Relaxed structures: amorphous Zn62Sn30In8 oxide

A learned potential made each cell by melting and quenching, and DFT then relaxed it at 0 K.

A cell of the glass, with its volume free (In4O59Sn13Zn27), relaxed in r2SCAN+rVV10:
103
Lattice="10.8176 0 0 0 10.8176 0 0 0 10.8176" pbc="T T T"
O 1.481 0.854 0.049
O 8.93 0.48 0.158
In 6.98 5.249 0.176
Sn 3.087 7.858 0.477
Sn 6.876 0.523 0.595
O 2.876 5.91 0.675
O 10.383 3.324 0.822
O 3.132 3.325 0.943
Zn 6.276 8.321 1.055
O 9.95 8.727 1.142
Zn 3.222 1.286 1.246
O 7.177 2.397 1.325
Sn 0.76 9.993 1.295
O 4.479 8.698 1.645
O 5.611 5.545 1.666
O 0.391 5.526 1.89
O 8.341 4.959 2.042
Zn 2.026 4.506 2.128
O 1.845 8.356 2.052
O 7.214 10.309 2.31
In 4.742 3.8 2.408
O 7.554 7.634 2.373
O 2.225 0.097 2.486
O 4.711 1.757 2.505
Sn 10.045 4.011 2.721
O 10.305 10.65 2.831
Sn 8.893 9.098 2.889
Zn 0.847 7.021 3.013
O 0.988 2.927 3.21
Sn 6.942 5.929 3.212
Zn 3.291 9.232 3.189
Zn 7.338 2.319 3.291
Zn 0.856 0.969 3.685
O 3.232 4.636 3.719
O 6.328 4.023 3.833
O 10.219 7.941 3.897
O 9.082 2.742 4.013
Zn 6.257 10.236 4.046
O 5.321 6.815 4.28
Zn 4.656 1.495 4.358
O 10.319 5.044 4.498
O 2.221 7.432 4.492
O 4.361 10.121 4.573
O 6.565 1.247 4.738
O 7.609 9.004 4.696
Zn 1.824 3.405 4.91
Sn 3.524 6.063 5.19
O 7.67 6.113 5.154
Zn 9.561 6.688 5.312
O 1.224 10.45 5.369
O 3.169 1.964 5.486
Zn 0.79 8.49 5.47
Zn 6.528 4.308 5.73
Sn 9.702 3.615 5.797
Sn 6.326 7.57 5.922
O 0.396 2.409 6.047
In 3.153 10.766 6.138
O 4.773 4.715 6.326
O 2.101 4.857 6.277
Zn 8.445 9.481 6.427
O 9.868 8.201 6.491
Zn 0.019 0.637 6.587
Zn 7.152 1.535 6.589
O 4.365 7.361 6.612
O 7.932 3.488 6.743
Zn 3.704 3.19 6.913
O 8.768 0.491 6.998
O 10.085 5.155 7.149
O 6.609 9.096 7.182
O 5.381 1.892 7.279
O 1.481 7.597 7.351
O 6.822 6.4 7.708
Sn 1.098 5.663 7.931
Zn 8.337 5.199 8.049
Zn 5.002 5.793 8.027
Zn 3.219 8.052 8.046
O 3.393 10.201 8.088
O 0.286 10.439 8.242
Zn 10.711 8.404 8.275
O 3.131 5.829 8.631
O 3.338 2.828 8.834
Zn 7.025 8.267 8.892
Sn 9.267 0.226 9.004
O 10.006 2.099 8.996
O 8.918 9.061 9.004
Sn 5.278 2.282 9.205
Zn 1.914 10.634 9.276
O 7.149 1.621 9.499
O 10.676 6.696 9.454
Zn 4.751 9.99 9.549
O 1.168 4.3 9.553
O 4.278 8.087 9.67
O 5.363 4.3 9.774
O 8.578 4.642 9.872
Zn 0.732 2.451 10.133
Sn 3.183 4.477 10.098
O 1.672 9.058 10.427
O 6.476 9.692 10.364
O 7.352 7.204 10.494
Zn 9.246 7.748 10.516
O 4.761 0.911 10.635
In 8.714 2.685 10.608
Zn 10.612 5.24 10.774

A cell of the glass, with its volume free (In4O59Sn13Zn27), relaxed in r2SCAN+rVV10:
103
Lattice="10.7848 0 0 0 10.7848 0 0 0 10.7848" pbc="T T T"
O 8.843 0.146 0.049
O 8.431 7.739 0.158
O 4.161 2.901 0.299
Zn 10.387 1.457 0.392
O 0.217 6.57 0.481
Zn 2.112 6.992 0.458
O 6.031 9.951 0.5
O 8.565 4.76 0.825
O 6.79 1.819 0.911
Zn 2.491 3.659 0.917
In 2.014 10.203 1.231
Sn 7.269 6.46 1.26
O 3.214 8.421 1.293
Zn 4.823 1.537 1.434
Zn 9.86 8.001 1.503
O 2.995 5.519 1.626
Sn 7.514 10.707 1.591
O 6.148 4.729 1.742
Zn 10.204 5.39 1.989
Zn 4.811 9.421 1.967
O 0.539 1.027 2.154
In 7.92 3.196 2.162
Zn 4.186 6.965 2.323
O 5.959 7.634 2.26
O 0.518 9.121 2.281
O 3.619 0.226 2.393
O 8.667 9.3 2.603
O 8.607 1.172 2.729
O 2.29 3.268 2.827
O 10.034 3.599 2.789
O 8.629 6.596 2.767
O 6.232 10.185 3.17
O 5.329 2.169 3.31
O 0.617 6.135 3.35
Sn 10.078 10.554 3.367
Sn 2.357 5.208 3.611
Sn 0.635 2.503 3.693
Zn 3.503 1.51 3.782
Zn 7.119 8.502 3.795
O 3.057 7.151 4.001
Zn 1.165 7.97 3.964
O 7.542 3.899 4.148
Zn 7.884 5.876 4.383
Zn 5.901 0.555 4.645
O 4.131 4.805 4.572
Sn 5.625 3.53 4.746
O 10.2 1.332 4.813
O 1.986 1.424 4.88
O 6.293 6.962 4.899
O 0.099 9.479 4.889
O 1.267 4.103 5.19
Zn 8.705 2.591 5.269
Zn 4.424 6.633 5.365
O 7.361 1.331 5.677
O 8.106 9.054 5.661
O 4.659 2.036 5.797
O 0.729 7.083 5.917
O 8.977 6.167 5.96
Zn 0.801 0.156 6.143
Zn 9.754 8.157 6.099
O 5.679 9.979 6.152
Zn 2.516 2.69 6.29
Sn 10.729 5.207 6.313
Zn 6.441 8.141 6.482
O 6.313 3.977 6.6
O 9.586 3.587 6.713
O 3.483 6.879 7.025
O 2.109 9.643 6.979
Zn 3.958 10.01 6.972
Sn 7.635 10.619 6.96
Zn 7.556 5.314 7.22
O 9.549 0.345 7.524
O 1.218 1.659 7.554
Sn 1.701 7.758 7.581
Sn 5.271 2.603 7.734
O 3.477 3.542 7.699
O 6.24 6.74 7.779
Zn 10.148 2.185 7.932
O 0.839 5.544 8.117
O 3.971 0.953 8.188
O 10.556 8.205 8.25
O 6.581 1.029 8.406
O 4.804 8.918 8.486
O 7.789 9.27 8.488
O 8.699 5.82 8.735
Sn 4.465 6.999 8.832
Zn 2.239 4.436 8.868
Zn 7.522 7.464 9.2
In 9.726 9.866 9.247
Sn 2.213 1.26 9.261
O 6.391 3.522 9.303
O 2.513 7.623 9.412
Zn 10.35 6.567 9.462
In 5.163 10.557 9.583
O 9.435 2.529 9.746
O 3.771 5.317 9.719
Zn 8.751 4.287 9.778
Zn 7.618 1.766 9.899
O 0.721 0.081 10.141
O 1.55 2.983 10.136
O 5.987 6.435 10.388
O 3.339 0.288 10.597
Sn 5.303 4.463 10.718

A cell of the glass, with its volume free (In4O59Sn13Zn27), relaxed in r2SCAN+rVV10:
103
Lattice="10.7497 0 0 0 10.7497 0 0 0 10.7497" pbc="T T T"
Zn 10.004 9.956 0.164
Zn 0.901 1.632 0.448
O 5.157 3.364 0.402
O 7.394 5.149 0.363
Zn 1.237 7.298 0.384
Sn 3.048 9.906 0.715
O 10.243 5.901 0.902
Sn 6.568 6.957 0.913
O 1.175 10.445 0.981
O 6.037 8.847 1.101
O 8.438 7.784 1.34
O 3.299 1.391 1.449
Sn 6.86 2.811 1.492
Zn 4.4 4.876 1.496
In 0.911 4.483 1.629
O 6.514 0.831 1.677
O 9.444 10.471 2.067
O 0.733 7.86 2.22
O 0.658 2.397 2.304
Zn 7.715 9.585 2.294
O 2.844 4.268 2.444
O 8.576 3.025 2.527
O 5.392 6.489 2.548
O 3.767 9.639 2.541
Zn 4.853 0.509 2.553
Sn 9.757 6.843 2.661
Zn 0.539 9.731 2.769
Zn 9.701 1.451 2.86
O 5.683 3.658 2.893
Sn 2.435 2.136 3.192
Zn 4.991 8.298 3.212
O 8.18 5.814 3.414
O 10.679 5.057 3.487
Zn 6.319 5.383 3.808
O 6.771 8.982 3.859
O 1.441 0.338 3.99
O 4.063 1.338 4.154
Zn 3.038 5.09 4.213
O 9.691 8.219 4.158
Sn 8.984 4.097 4.25
Zn 5.777 2.53 4.471
O 2.086 3.387 4.812
O 9.583 1.969 4.861
O 7.145 3.978 5.107
O 1.862 6.41 5.122
Zn 8.009 8.07 5.13
O 4.285 8.782 5.076
Zn 0.456 7.761 5.18
O 6.669 1.001 5.316
O 4.473 5.907 5.287
In 3.084 10.529 5.357
Zn 0.46 1.174 5.515
Zn 6 9.807 5.54
Zn 0.907 4.793 5.883
Zn 8.609 0.475 6.092
O 9.705 4.714 6.116
O 1.809 8.936 6.099
O 7.373 6.612 6.224
O 4.937 3.101 6.251
Sn 3.309 7.395 6.276
O 7.713 9.525 6.528
O 2.119 1.277 6.617
Zn 3.041 3.018 6.572
In 5.925 5.072 6.584
O 10.123 7.6 6.932
O 4.722 0.014 6.969
O 10.512 10.606 7.097
Sn 5.944 1.596 7.158
Zn 8.994 3.225 7.33
O 2.108 4.48 7.411
Sn 8.82 6.147 7.526
O 7.951 1.611 7.611
O 0.014 2.778 7.9
O 4.502 7.955 7.857
O 7.537 4.471 8.037
O 2.015 7.103 7.964
Sn 0.744 8.7 7.955
Sn 0.97 1.035 8.333
O 4.839 5.08 8.348
Zn 7.812 9.038 8.331
Zn 3.962 9.729 8.445
O 2.016 10.082 8.776
O 5.49 2.306 8.929
O 10.03 5.335 8.957
O 7.923 7.255 9.025
Sn 1.063 4.185 9.078
In 3.607 6.588 9.319
Zn 8.526 1.277 9.466
O 2.161 2.268 9.543
Sn 6.162 4.222 9.591
O 7.929 10.205 9.849
O 10.369 0.817 9.858
O 10.702 8.406 9.856
O 4.404 10.671 10.149
Zn 3.984 1.967 10.258
Zn 9.342 7.09 10.312
O 7.812 2.798 10.441
O 2.04 5.419 10.429
Zn 9.143 4.357 10.608
O 0.097 3.445 10.731
O 5.051 6.023 10.724
O 2.955 8.087 10.728
Zn 6.26 10.404 10.73

A cell of the glass, with its volume free (In2O56Sn13Zn27), relaxed in r2SCAN+rVV10:
98
Lattice="10.6406 0 0 0 10.6406 0 0 0 10.6406" pbc="T T T"
O 5.309 0.941 0.14
O 10.103 3.45 0.069
Zn 3.503 3.992 0.2
Zn 3.49 7.2 0.182
Zn 5.422 9.607 0.208
Sn 7.603 7.36 0.332
O 0.13 0.117 0.531
O 7.105 2.837 0.591
O 8.453 5.553 0.688
O 5.652 7.09 0.9
O 2 2.906 1
O 8.253 0.324 1.144
Zn 10.546 7.558 1.18
Sn 6.516 1.196 1.715
Sn 0.348 3.896 1.79
O 4.494 4.409 1.784
O 2.751 10.096 1.779
Zn 7.662 4.137 1.866
O 0.63 5.902 1.854
Zn 2.411 1.354 2.099
O 3.339 7.176 2.205
O 8.192 7.979 2.172
O 5.772 9.988 2.257
Sn 9.764 10.544 2.334
Sn 5.207 6.117 2.655
O 0.013 8.805 2.698
O 9.314 3.346 2.833
Zn 4.171 9.074 3.003
O 0.68 0.932 3.101
O 6.658 2.337 3.257
Zn 3.66 3.539 3.317
O 6.968 5.311 3.283
Sn 2.053 6.055 3.311
Zn 7.01 8.991 3.443
Zn 1.617 9.504 3.388
O 1.587 4.078 3.451
Zn 8.41 6.635 3.565
O 3.525 1.718 3.694
O 5.402 7.741 3.902
O 8.586 10.421 4.12
O 3.843 5.352 4.171
O 1.399 7.354 4.613
Zn 7.253 1.199 4.656
O 9.618 5.592 4.667
O 3.099 9.716 4.673
Sn 9.005 3.751 4.774
Zn 0.812 1.301 4.916
O 7.791 7.9 5.045
O 5.831 0.134 5.311
Sn 3.958 0.835 5.436
O 10.293 2.561 5.676
Zn 5.824 7.275 5.746
O 0.35 9.988 5.721
O 7.552 2.822 5.787
Sn 9.22 9.055 5.785
Zn 0.341 6.218 5.911
Zn 1.979 8.659 5.951
Zn 3.603 4.847 6.053
O 2.065 1.26 6.427
O 4.284 2.804 6.419
O 1.78 5.089 6.561
Zn 6.084 3.759 6.66
O 5.308 5.589 6.693
O 10.085 7.578 6.945
Zn 0.492 3.644 7.089
O 5.597 8.494 7.249
Zn 6.273 10.448 7.212
O 8.275 9.677 7.421
O 4.213 0.251 7.495
Zn 0.579 0.351 7.477
O 9.313 4.139 7.527
Zn 8.564 2.328 7.584
O 2.281 7.886 7.652
Sn 3.18 1.946 8.097
Zn 3.903 8.885 8.075
Zn 7.28 8.162 8.179
O 7.1 1.184 8.339
O 1.712 3.259 8.525
O 6.752 3.969 8.548
O 9.905 1.3 8.573
Zn 2.165 5.235 8.563
Zn 5.549 5.604 8.74
Sn 0.45 7.699 8.752
O 0.519 9.662 8.842
O 0.364 5.78 9.099
O 7.3 6.502 9.076
O 4.296 3.034 9.334
In 9.016 4.884 9.421
O 2.229 0.926 9.555
Sn 6.145 2.377 9.582
O 3.731 5.665 9.628
In 9.045 10.289 9.691
Zn 0.622 2.12 9.931
O 3.801 9.024 10.014
O 7.113 9.153 9.993
O 9.483 8.065 10.193
Sn 1.922 9.872 10.538
O 1.522 7.886 10.608
